Relaxed surfaces of AsZr2Te2 (R-3m)

Miller indices refer to the conventional cell with roughly a = 3.9 Å, c = 29.9 Å. A slab's termination, or an adsorbate's site, needn't be the most stable one. Unless it was free, the lattice is the bulk crystal's, which may come from another functional.

A (0001) slab (2 As, 4 Te and 4 Zr atoms), relaxed in r2SCAN+D4:
10
Lattice="3.9078 0 0 -1.9539 3.3842 0 0 0 31.7264" pbc="T T F"
Te 0 0 7.477
Zr 1.954 1.128 9.311
As 0 2.256 10.834
Zr 0 0 12.358
Te 1.954 1.128 14.188
Te 0 2.256 17.538
Zr 0 0 19.368
As 1.954 1.128 20.893
Zr 0 2.256 22.416
Te 0 0 24.25
